Relaxed surfaces of Al3Ni2 (P-3m1)

Miller indices refer to the conventional cell with roughly a = 4.0 Å, c = 4.9 Å. A slab's termination, or an adsorbate's site, needn't be the most stable one. Unless it was free, the lattice is the bulk crystal's, which may come from another functional.

A (0001) slab (9 Al and 6 Ni atoms), relaxed in r2SCAN:
15
Lattice="4.0071 0 0 -2.0035 3.4702 0 0 0 27.1218" pbc="T T F"
Al 0 2.313 7.036
Ni 2.004 1.157 7.943
Al 0 0 8.622
Ni 0 2.313 9.434
Al 2.004 1.157 10.376
Al 0 2.313 11.845
Ni 2.004 1.157 12.854
Al 0 0 13.561
Ni 0 2.313 14.267
Al 2.004 1.157 15.276
Al 0 2.313 16.746
Ni 2.004 1.157 17.687
Al 0 0 18.5
Ni 0 2.313 19.178
Al 2.004 1.157 20.086

A (01-11) slab (18 Al and 12 Ni atoms), relaxed in r2SCAN:
30
Lattice="4.0071 0 0 -2.0035 5.9727 0 0 0 29.8811" pbc="T T F"
Al 2.004 3.431 7.249
Ni 0 4.783 7.493
Al 0 0.14 7.726
Ni 2.004 1.282 8.408
Al 0 2.727 8.782
Al 0 5.28 9.828
Ni 0 0.766 10.173
Al 2.004 2.032 10.687
Ni 0 3.28 11.244
Al 2.004 4.756 11.596
Al 0 1.294 12.629
Ni 2.004 2.779 12.994
Al 0 4.033 13.537
Ni 2.004 5.284 14.054
Al 2.004 0.796 14.418
Al 2.004 3.313 15.463
Ni 0 4.797 15.827
Al 0 0.076 16.345
Ni 2.004 1.329 16.887
Al 0 2.814 17.253
Al 0 5.325 18.285
Ni 0 0.829 18.637
Al 2.004 2.077 19.195
Ni 0 3.343 19.709
Al 2.004 4.801 20.053
Al 0 1.381 21.099
Ni 2.004 2.827 21.473
Al 0 3.968 22.155
Ni 2.004 5.298 22.388
Al 2.004 0.678 22.632

A (11-20) slab (18 Al and 12 Ni atoms), relaxed in r2SCAN:
30
Lattice="4.8612 0 0 0 6.9405 0 0 0 23.9977" pbc="T T F"
Al 3.14 1.118 7.007
Al 0 3.47 6.962
Al 1.721 5.822 7.007
Ni 0.686 1.138 7.071
Ni 4.175 5.803 7.071
Al 0 0 9.02
Al 1.707 2.313 8.967
Ni 4.143 2.33 9.011
Ni 0.718 4.611 9.011
Al 3.154 4.627 8.967
Ni 0.711 1.163 11.001
Al 3.146 1.162 10.994
Al 0 3.47 10.998
Al 1.715 5.779 10.994
Ni 4.15 5.778 11.001
Al 0 0 13
Al 1.715 2.308 13.004
Ni 4.15 2.308 12.996
Ni 0.711 4.633 12.996
Al 3.146 4.632 13.004
Ni 0.718 1.141 14.987
Al 3.154 1.157 15.031
Al 0 3.47 14.978
Al 1.707 5.784 15.031
Ni 4.143 5.8 14.987
Ni 4.175 2.333 16.927
Ni 0.686 4.608 16.927
Al 0 0 17.035
Al 1.721 2.352 16.991
Al 3.14 4.588 16.991

A (10-10) slab (15 Al and 10 Ni atoms), relaxed in r2SCAN with the first 12 atoms held:
25
Lattice="4.0071 0 0 0 4.8612 0 0 0 30.1744" pbc="T T F"
Ni 0 0.711 11.617
Al 0 3.151 11.617
Al 2.004 1.71 12.774
Ni 2.004 4.151 12.774
Al 0 0 13.93
Ni 2.004 0.711 15.087
Al 2.004 3.151 15.087
Al 0 1.71 16.244
Ni 0 4.151 16.244
Al 2.004 0 17.401
Ni 0 0.711 18.557
Al 0 3.151 18.557
Al 0 0.295 7.066
Ni 2.004 0.672 8.118
Al 2.004 3.103 8.154
Ni 0 4.129 9.271
Al 0 1.709 9.361
Al 2.004 4.846 10.443
Ni 2.004 4.148 19.708
Al 2.004 1.717 19.76
Al 0 4.842 20.838
Ni 2.004 0.724 22.069
Al 2.004 3.189 22.092
Al 0 1.714 23.01
Ni 0 4.148 23.032

A (02-21) slab (42 Al and 28 Ni atoms), relaxed in r2SCAN:
70
Lattice="4.0071 0 0 0 20.6462 0 0 0 25.419" pbc="T T F"
Al 0 0.348 6.979
Al 2.004 3.443 7.339
Al 0 13.84 7.403
Ni 2.004 1.056 7.869
Ni 2.004 15.034 7.918
Ni 0 4.69 7.957
Ni 0 11.444 7.988
Al 2.004 5.911 8.516
Al 0 16.285 8.498
Al 2.004 12.645 8.564
Al 0 2.411 8.698
Al 2.004 19.431 8.691
Al 0 9.11 8.752
Ni 0 0.097 9.406
Ni 2.004 10.391 9.366
Ni 0 6.809 9.481
Ni 2.004 17.152 9.451
Al 2.004 8.122 10.233
Al 0 18.459 10.22
Al 2.004 1.161 10.273
Al 0 11.485 10.283
Al 2.004 14.852 10.292
Al 0 4.554 10.353
Ni 2.004 5.852 11.04
Ni 0 16.183 11.014
Ni 2.004 12.555 11.109
Ni 0 2.237 11.158
Al 2.004 17.252 11.845
Al 2.004 3.555 11.899
Al 0 6.938 11.887
Al 2.004 10.257 11.899
Al 0 13.878 11.861
Al 0 20.587 11.922
Ni 2.004 1.27 12.674
Ni 2.004 7.971 12.75
Ni 0 11.597 12.669
Ni 0 18.298 12.745
Al 0 9.31 13.52
Al 2.004 12.629 13.532
Al 0 16.012 13.52
Al 2.004 19.627 13.497
Al 0 2.315 13.574
Al 2.004 5.689 13.558
Ni 0 7.012 14.31
Ni 2.004 17.331 14.261
Ni 2.004 3.385 14.405
Ni 0 13.716 14.379
Al 0 4.716 15.127
Al 2.004 8.083 15.136
Al 2.004 15.014 15.066
Al 0 18.406 15.146
Al 2.004 1.109 15.199
Al 0 11.446 15.186
Ni 2.004 12.758 15.938
Ni 0 2.416 15.968
Ni 2.004 19.47 16.013
Ni 0 9.176 16.053
Al 0 0.137 16.728
Al 2.004 10.457 16.667
Al 2.004 17.157 16.721
Al 2.004 3.282 16.921
Al 0 6.922 16.855
Al 0 13.656 16.903
Ni 2.004 8.123 17.431
Ni 0 4.533 17.501
Ni 2.004 14.878 17.462
Ni 0 18.512 17.55
Al 2.004 5.728 18.016
Al 0 16.125 18.08
Al 2.004 19.22 18.44

A (01-12) slab (18 Al and 12 Ni atoms), relaxed in r2SCAN:
30
Lattice="4.0071 0 0 0 8.4735 0 0 0 24.0972" pbc="T T F"
Al 2.004 5.702 6.899
Al 2.004 8.466 7.027
Ni 0 4.366 7.105
Al 2.004 2.961 7.215
Ni 0 6.991 7.217
Al 0 0.013 9.036
Al 0 2.88 8.985
Ni 2.004 7.113 9.027
Ni 2.004 1.376 9.111
Al 0 5.627 9.153
Ni 0 1.482 10.953
Al 2.004 2.848 11.042
Al 2.004 5.725 11.002
Ni 0 4.203 11.135
Al 2.004 8.439 11.117
Al 0 0.089 12.98
Ni 2.004 4.325 12.962
Al 0 2.802 13.095
Al 0 5.679 13.055
Ni 2.004 7.046 13.144
Al 2.004 2.9 14.944
Ni 0 7.151 14.986
Al 2.004 0.041 15.061
Ni 0 1.414 15.07
Al 2.004 5.647 15.112
Ni 2.004 1.536 16.881
Al 0 5.566 16.882
Ni 2.004 4.161 16.992
Al 0 0.061 17.07
Al 0 2.825 17.199
